Relaxed crystal structures

Sc2Sb (I4/mmm), relaxed in r2SCAN+rVV10:
{"group": "I4/mmm", "cell": {"a": 4.209, "c": 15.683}, "sites": [["Sc", "4c", 0, 0.5, 0], ["Sc", "4e", 0, 0, 0.3251], ["Sb", "4e", 0, 0, 0.1385]]}
